Relaxed structures from a DFT study of B at the Σ3 (112)[1-10] symmetric tilt grain boundary in bcc W

They can include metastable forms and reference structures, such as a clean host or a free molecule. Learned potentials proposed many of the starting structures, and made any amorphous part.

A slab (119 W atoms), relaxed in r2SCAN with the first 18 atoms held:
119
Lattice="8.9633 0 0 4.4816 8.2333 0 0 0 37.33" pbc="T T F"
W 2.239 2.252 17.942
W 6.721 2.252 17.942
W 6.721 4.997 17.942
W 11.203 4.997 17.942
W 6.721 7.741 17.942
W 11.203 7.741 17.942
W 4.48 0.487 19.323
W 8.962 0.487 19.323
W 4.48 3.231 19.323
W 8.962 3.231 19.323
W 4.48 5.976 19.323
W 8.962 5.976 19.323
W 2.239 2.33 20.679
W 6.721 2.33 20.679
W 6.721 5.074 20.679
W 11.203 5.074 20.679
W 6.721 7.819 20.679
W 11.203 7.819 20.679
W 4.489 2.191 6.504
W 8.971 2.191 6.504
W 4.489 4.936 6.504
W 8.971 4.935 6.504
W 4.489 7.68 6.504
W 8.971 7.68 6.504
W 2.247 0.423 7.602
W 6.728 0.423 7.602
W 2.247 3.167 7.602
W 6.728 3.167 7.601
W 6.729 5.912 7.601
W 11.21 5.912 7.602
W 4.487 1.379 8.912
W 8.968 1.379 8.912
W 4.487 4.123 8.912
W 8.968 4.123 8.912
W 4.487 6.868 8.913
W 8.968 6.868 8.912
W 2.244 2.278 10.196
W 6.726 2.278 10.196
W 6.726 5.022 10.196
W 11.207 5.022 10.196
W 6.726 7.767 10.196
W 11.207 7.767 10.196
W 4.484 0.437 11.521
W 8.966 0.437 11.521
W 4.484 3.181 11.521
W 8.966 3.181 11.521
W 4.484 5.926 11.521
W 8.966 5.926 11.521
W 2.242 1.342 12.796
W 6.724 1.342 12.796
W 2.242 4.087 12.796
W 6.724 4.087 12.796
W 6.724 6.831 12.796
W 11.206 6.831 12.796
W 4.482 2.266 14.096
W 8.964 2.266 14.096
W 4.482 5.01 14.096
W 8.964 5.01 14.096
W 4.482 7.755 14.096
W 8.964 7.755 14.096
W 2.241 0.426 15.376
W 6.722 0.426 15.376
W 2.241 3.171 15.376
W 6.723 3.171 15.376
W 6.723 5.915 15.376
W 11.204 5.915 15.376
W 4.481 1.355 16.685
W 8.963 1.355 16.685
W 4.481 4.099 16.684
W 8.963 4.099 16.685
W 4.481 6.843 16.684
W 8.963 6.843 16.684
W 4.48 1.416 21.953
W 8.963 1.416 21.954
W 4.481 4.162 21.953
W 8.962 4.162 21.953
W 4.48 6.905 21.953
W 8.962 6.906 21.953
W 6.721 0.494 23.248
W 2.24 3.238 23.249
W 6.721 3.236 23.247
W 6.721 5.984 23.248
W 11.203 5.984 23.249
W 2.239 0.489 23.252
W 4.478 2.317 24.529
W 8.964 2.318 24.529
W 4.487 5.065 24.53
W 8.956 5.065 24.53
W 4.484 7.806 24.539
W 8.959 7.807 24.538
W 2.241 1.41 25.822
W 6.722 1.406 25.812
W 6.722 4.152 25.812
W 11.203 4.152 25.815
W 6.722 6.907 25.847
W 11.203 6.897 25.806
W 4.473 0.507 27.138
W 8.97 0.508 27.137
W 4.477 3.255 27.122
W 8.968 3.256 27.123
W 4.486 6 27.134
W 8.959 6.001 27.134
W 2.241 2.33 28.436
W 6.723 2.332 28.413
W 6.723 5.083 28.419
W 11.204 5.1 28.406
W 11.204 7.823 28.408
W 6.723 7.867 28.513
W 4.501 1.405 29.69
W 8.946 1.403 29.688
W 4.468 4.122 29.71
W 8.978 4.121 29.712
W 4.493 6.869 29.699
W 8.952 6.869 29.7
W 6.724 0.405 30.804
W 6.724 3.142 30.814
W 2.246 3.196 30.789
W 6.722 5.829 30.785
W 11.205 5.92 30.798

A slab (1 B and 119 W atoms), relaxed in r2SCAN with the first 18 atoms held:
120
Lattice="8.9633 0 0 4.4816 8.2333 0 0 0 37.33" pbc="T T F"
W 2.239 2.252 17.942
W 6.721 2.252 17.942
W 6.721 4.997 17.942
W 11.203 4.997 17.942
W 6.721 7.741 17.942
W 11.203 7.741 17.942
W 4.48 0.487 19.323
W 8.961 0.487 19.323
W 4.48 3.231 19.323
W 8.962 3.231 19.323
W 4.48 5.976 19.323
W 8.962 5.976 19.323
W 2.239 2.33 20.679
W 6.721 2.33 20.679
W 6.721 5.074 20.679
W 11.203 5.074 20.679
W 6.721 7.819 20.679
W 11.203 7.819 20.679
W 4.489 2.188 6.506
W 8.971 2.188 6.506
W 4.489 4.933 6.506
W 8.971 4.932 6.506
W 4.489 7.677 6.506
W 8.971 7.677 6.506
W 2.247 0.42 7.603
W 6.729 0.42 7.603
W 2.247 3.164 7.603
W 6.729 3.164 7.603
W 6.729 5.909 7.603
W 11.21 5.909 7.603
W 4.487 1.377 8.914
W 8.968 1.377 8.914
W 4.487 4.121 8.914
W 8.969 4.121 8.914
W 4.487 6.865 8.914
W 8.969 6.865 8.914
W 2.244 2.276 10.197
W 6.726 2.276 10.197
W 6.726 5.02 10.197
W 11.208 5.02 10.197
W 6.726 7.765 10.197
W 11.208 7.765 10.197
W 4.485 0.435 11.522
W 8.966 0.435 11.522
W 4.485 3.18 11.522
W 8.966 3.18 11.522
W 4.485 5.924 11.522
W 8.966 5.924 11.522
W 2.243 1.341 12.797
W 6.724 1.341 12.797
W 2.243 4.085 12.797
W 6.724 4.085 12.797
W 6.724 6.83 12.797
W 11.206 6.83 12.797
W 4.482 2.265 14.096
W 8.964 2.265 14.096
W 4.482 5.009 14.096
W 8.964 5.009 14.096
W 4.482 7.754 14.096
W 8.964 7.754 14.096
W 2.241 0.426 15.376
W 6.723 0.426 15.376
W 2.241 3.17 15.376
W 6.723 3.17 15.377
W 6.723 5.914 15.376
W 11.204 5.915 15.376
W 4.481 1.354 16.685
W 8.963 1.354 16.685
W 4.481 4.099 16.685
W 8.963 4.098 16.685
W 4.481 6.843 16.685
W 8.963 6.843 16.685
W 4.481 1.416 21.954
W 8.962 1.416 21.954
W 4.481 4.161 21.954
W 8.963 4.161 21.954
W 4.48 6.905 21.954
W 8.963 6.905 21.954
W 6.721 0.496 23.249
W 2.24 3.24 23.246
W 6.721 3.239 23.246
W 6.721 5.985 23.245
W 11.203 5.985 23.248
W 2.24 0.492 23.251
W 4.48 2.317 24.532
W 8.963 2.317 24.533
W 4.484 5.064 24.533
W 8.959 5.064 24.533
W 4.482 7.805 24.538
W 8.961 7.805 24.537
W 2.241 1.407 25.806
W 6.722 1.409 25.812
W 6.722 4.155 25.812
W 11.204 4.162 25.813
W 6.722 6.902 25.831
W 11.204 6.906 25.811
W 4.47 0.512 27.145
W 8.975 0.512 27.145
W 4.486 3.252 27.127
W 8.959 3.252 27.126
W 4.484 6.001 27.142
W 8.96 6.002 27.141
W 6.724 2.335 28.412
W 2.241 2.37 28.36
W 6.723 5.072 28.421
W 11.204 5.118 28.422
W 11.204 7.843 28.42
W 6.724 7.848 28.466
W 4.469 4.122 29.718
W 8.978 4.122 29.718
W 4.5 6.869 29.716
W 8.945 6.87 29.719
W 4.431 1.391 29.752
W 9.017 1.39 29.751
B 2.243 0.981 30.298
W 6.725 0.409 30.814
W 6.724 3.112 30.821
W 2.243 3.152 30.78
W 6.722 5.784 30.797
W 11.205 5.945 30.815

A slab (1 B and 120 W atoms), relaxed in r2SCAN with the first 18 atoms held:
121
Lattice="8.9633 0 0 4.4816 8.2333 0 0 0 37.33" pbc="T T F"
W 2.239 2.252 17.942
W 6.721 2.252 17.942
W 6.721 4.997 17.942
W 11.203 4.997 17.942
W 6.721 7.741 17.942
W 11.203 7.741 17.942
W 4.48 0.487 19.323
W 8.961 0.487 19.323
W 4.48 3.231 19.323
W 8.962 3.231 19.323
W 4.48 5.976 19.323
W 8.962 5.976 19.323
W 2.239 2.33 20.679
W 6.721 2.33 20.679
W 6.721 5.074 20.679
W 11.203 5.074 20.679
W 6.721 7.819 20.679
W 11.203 7.819 20.679
W 4.489 2.186 6.504
W 8.971 2.186 6.504
W 4.49 4.93 6.504
W 8.971 4.93 6.504
W 4.49 7.675 6.504
W 8.971 7.675 6.504
W 2.247 0.418 7.602
W 6.729 0.418 7.602
W 2.247 3.163 7.602
W 6.729 3.163 7.602
W 6.729 5.907 7.602
W 11.211 5.907 7.602
W 4.487 1.375 8.913
W 8.969 1.375 8.913
W 4.487 4.119 8.913
W 8.969 4.119 8.913
W 4.487 6.864 8.913
W 8.969 6.864 8.913
W 2.245 2.275 10.196
W 6.726 2.275 10.196
W 6.726 5.019 10.197
W 11.208 5.019 10.196
W 6.726 7.763 10.196
W 11.208 7.763 10.196
W 4.485 0.434 11.521
W 8.967 0.434 11.521
W 4.485 3.178 11.521
W 8.967 3.178 11.521
W 4.485 5.923 11.521
W 8.967 5.923 11.521
W 2.243 1.339 12.796
W 6.725 1.339 12.796
W 2.243 4.084 12.796
W 6.725 4.084 12.796
W 6.724 6.828 12.796
W 11.206 6.828 12.796
W 4.483 2.264 14.096
W 8.964 2.264 14.095
W 4.483 5.009 14.096
W 8.964 5.009 14.095
W 4.483 7.753 14.096
W 8.964 7.753 14.095
W 2.241 0.425 15.375
W 6.723 0.425 15.376
W 2.241 3.17 15.376
W 6.723 3.17 15.376
W 6.723 5.914 15.376
W 11.204 5.914 15.376
W 4.481 1.353 16.684
W 8.963 1.354 16.684
W 4.481 4.098 16.685
W 8.963 4.098 16.684
W 4.481 6.843 16.684
W 8.963 6.843 16.684
W 4.481 1.416 21.951
W 8.962 1.416 21.954
W 4.48 4.16 21.953
W 8.962 4.159 21.955
W 4.481 6.905 21.954
W 8.963 6.904 21.952
W 2.241 0.493 23.25
W 6.72 0.493 23.249
W 2.239 3.239 23.25
W 6.721 3.239 23.249
W 6.721 5.982 23.247
W 11.202 5.982 23.248
W 4.48 2.318 24.534
W 8.962 2.315 24.538
W 4.48 5.061 24.535
W 8.962 5.06 24.537
W 4.48 7.806 24.537
W 8.962 7.806 24.53
W 2.239 1.412 25.816
W 6.723 1.412 25.816
W 6.722 4.155 25.818
W 11.203 4.155 25.819
W 6.714 6.898 25.82
W 11.211 6.898 25.819
W 4.482 0.49 27.101
W 8.963 0.517 27.148
W 4.481 3.254 27.129
W 4.481 6 27.139
W 8.962 5.989 27.135
W 8.963 3.246 27.151
W 2.246 2.358 28.426
W 6.717 2.358 28.426
W 6.733 5.096 28.427
W 11.193 5.096 28.428
W 6.711 7.84 28.416
W 11.214 7.839 28.417
W 4.481 1.346 29.645
W 4.481 4.209 29.74
W 4.48 6.922 29.741
W 8.963 6.859 29.721
W 8.962 1.42 29.774
W 8.966 4.145 29.768
W 2.291 0.439 30.837
W 6.672 0.443 30.837
W 6.745 5.931 30.828
W 11.183 5.931 30.83
W 2.329 3.164 30.885
W 6.637 3.166 30.884
B 4.486 2.611 31.411

A slab (120 W atoms), relaxed in r2SCAN with the first 18 atoms held:
120
Lattice="8.9633 0 0 4.4816 8.2333 0 0 0 37.33" pbc="T T F"
W 2.239 2.252 17.942
W 6.721 2.252 17.942
W 6.721 4.997 17.942
W 11.203 4.997 17.942
W 6.721 7.741 17.942
W 11.203 7.741 17.942
W 4.48 0.487 19.323
W 8.961 0.487 19.323
W 4.48 3.231 19.323
W 8.962 3.231 19.323
W 4.48 5.976 19.323
W 8.962 5.976 19.323
W 2.239 2.33 20.679
W 6.721 2.33 20.679
W 6.721 5.074 20.679
W 11.203 5.074 20.679
W 6.721 7.819 20.679
W 11.203 7.819 20.679
W 4.489 2.187 6.502
W 8.971 2.187 6.502
W 4.489 4.932 6.502
W 8.971 4.932 6.502
W 4.489 7.676 6.502
W 8.971 7.676 6.502
W 2.247 0.419 7.6
W 6.729 0.419 7.6
W 2.247 3.164 7.6
W 6.729 3.164 7.6
W 6.729 5.908 7.6
W 11.21 5.908 7.6
W 4.487 1.376 8.911
W 8.968 1.376 8.911
W 4.487 4.12 8.911
W 8.969 4.12 8.911
W 4.487 6.865 8.911
W 8.969 6.865 8.911
W 2.244 2.276 10.195
W 6.726 2.276 10.195
W 6.726 5.02 10.195
W 11.208 5.02 10.195
W 6.726 7.764 10.195
W 11.208 7.764 10.195
W 4.485 0.435 11.52
W 8.966 0.435 11.52
W 4.485 3.179 11.52
W 8.966 3.179 11.52
W 4.485 5.924 11.52
W 8.966 5.924 11.52
W 2.243 1.341 12.796
W 6.724 1.341 12.796
W 2.243 4.085 12.796
W 6.724 4.085 12.796
W 6.724 6.829 12.796
W 11.206 6.829 12.796
W 4.482 2.265 14.095
W 8.964 2.265 14.095
W 4.482 5.009 14.095
W 8.964 5.009 14.095
W 4.482 7.753 14.095
W 8.964 7.753 14.095
W 2.241 0.426 15.375
W 6.723 0.426 15.375
W 2.241 3.17 15.375
W 6.722 3.17 15.375
W 6.723 5.915 15.375
W 11.204 5.915 15.375
W 4.481 1.354 16.684
W 8.963 1.354 16.684
W 4.481 4.098 16.684
W 8.963 4.098 16.684
W 4.481 6.843 16.684
W 8.963 6.843 16.684
W 4.481 1.416 21.955
W 8.963 1.416 21.955
W 4.481 4.16 21.955
W 8.963 4.16 21.955
W 4.481 6.904 21.955
W 8.963 6.904 21.955
W 2.24 0.494 23.249
W 6.721 0.494 23.249
W 2.24 3.239 23.249
W 6.721 3.239 23.249
W 6.721 5.983 23.249
W 11.203 5.983 23.249
W 4.481 2.316 24.535
W 8.962 2.316 24.535
W 4.481 5.06 24.535
W 8.963 5.061 24.535
W 4.481 7.805 24.535
W 8.962 7.805 24.535
W 2.241 1.41 25.815
W 6.722 1.41 25.815
W 6.722 4.155 25.815
W 11.204 4.155 25.815
W 6.722 6.899 25.815
W 11.204 6.899 25.815
W 4.482 0.506 27.138
W 8.963 0.506 27.137
W 4.482 3.25 27.137
W 8.963 3.25 27.137
W 4.481 5.995 27.138
W 8.964 5.995 27.138
W 6.723 2.349 28.423
W 2.242 2.35 28.423
W 6.723 5.094 28.422
W 11.205 5.094 28.423
W 6.723 7.839 28.423
W 11.205 7.839 28.423
W 4.483 1.394 29.735
W 8.964 1.394 29.735
W 4.483 4.139 29.735
W 8.964 4.139 29.735
W 4.483 6.883 29.736
W 8.964 6.883 29.736
W 2.243 0.415 30.831
W 6.724 0.416 30.83
W 2.243 3.161 30.83
W 6.724 3.16 30.83
W 6.724 5.904 30.83
W 11.206 5.904 30.83
